Relaxed structures: Ag2GeTe3

Films of Ag2GeTe3 were cut with (010) or (100) faces. Each has the bulk's composition, and bare surfaces. Indices refer to the conventional cell of the ordered crystal (Imm2). The in-plane lattice was held at the bulk's, and all atoms relaxed.

The (010) surface of Ag2GeTe3 (Imm2), 13.1 Å film, relaxed in r2SCAN:
12
Lattice="4.4621 0 0 0 6.3779 0 0 0 23.8943" pbc="T T F"
Te 2.231 1.652 6.379
Ag 0 0.305 7.163
Ge 2.231 2.914 8.593
Te 0 4.475 8.723
Te 2.231 1.525 10.794
Ag 0 6.315 10.837
Ag 2.231 3.126 13.058
Te 0 4.714 13.1
Te 2.231 1.286 15.172
Ge 0 6.103 15.301
Ag 2.231 3.494 16.731
Te 0 4.841 17.516

The (010) surface of Ag2GeTe3 (Imm2), 13.1 Å film, relaxed in PBEsol:
12
Lattice="4.4545 0 0 0 6.2331 0 0 0 23.8943" pbc="T T F"
Te 2.227 1.588 6.413
Ag 0 0.323 7.205
Ge 2.227 2.852 8.631
Te 0 4.391 8.759
Te 2.227 1.464 10.842
Ag 0 6.178 10.839
Ag 2.227 3.062 13.055
Te 0 4.58 13.052
Te 2.227 1.274 15.135
Ge 0 5.968 15.264
Ag 2.227 3.439 16.69
Te 0 4.705 17.481

The (100) surface of Ag2GeTe3 (Imm2), 8.9 Å film, relaxed in r2SCAN:
24
Lattice="13.2345 0 0 0 6.3779 0 0 0 19.6817" pbc="T T F"
Te 4.546 1.673 6.156
Te 8.688 1.673 6.156
Te 0 1.351 6.458
Ag 2.248 2.724 7.187
Ge 6.617 2.657 7.155
Ag 10.987 2.724 7.187
Ag 4.409 0.348 8.586
Ag 8.825 0.348 8.586
Ge 0 6.3 8.565
Te 2.211 4.957 8.735
Te 11.023 4.957 8.735
Te 6.617 4.659 8.838
Te 0 1.47 10.844
Te 4.406 1.768 10.947
Te 8.829 1.768 10.947
Ge 6.617 3.112 11.117
Ag 2.208 3.537 11.096
Ag 11.026 3.537 11.096
Ge 0 5.846 12.527
Ag 4.37 5.913 12.494
Ag 8.865 5.913 12.494
Te 6.617 4.54 13.224
Te 2.071 4.862 13.526
Te 11.163 4.862 13.526

The (100) surface of Ag2GeTe3 (Imm2), 8.9 Å film, relaxed in PBEsol:
24
Lattice="13.1042 0 0 0 6.2331 0 0 0 19.6817" pbc="T T F"
Te 4.482 1.569 6.189
Te 8.622 1.569 6.189
Te 0 1.415 6.411
Ag 2.252 2.693 7.186
Ag 10.852 2.693 7.186
Ge 6.552 2.356 7.42
Ge 0 6.232 8.529
Ag 4.482 0.358 8.63
Ag 8.622 0.358 8.63
Te 2.231 4.884 8.732
Te 10.873 4.884 8.732
Te 6.552 4.581 8.879
Te 0 1.465 10.802
Te 4.321 1.767 10.95
Te 8.783 1.767 10.95
Ag 2.07 3.475 11.052
Ag 11.034 3.475 11.052
Ge 6.552 3.115 11.153
Ge 0 5.473 12.261
Ag 4.3 5.809 12.496
Ag 8.805 5.809 12.496
Te 6.552 4.532 13.271
Te 2.07 4.685 13.493
Te 11.034 4.685 13.493
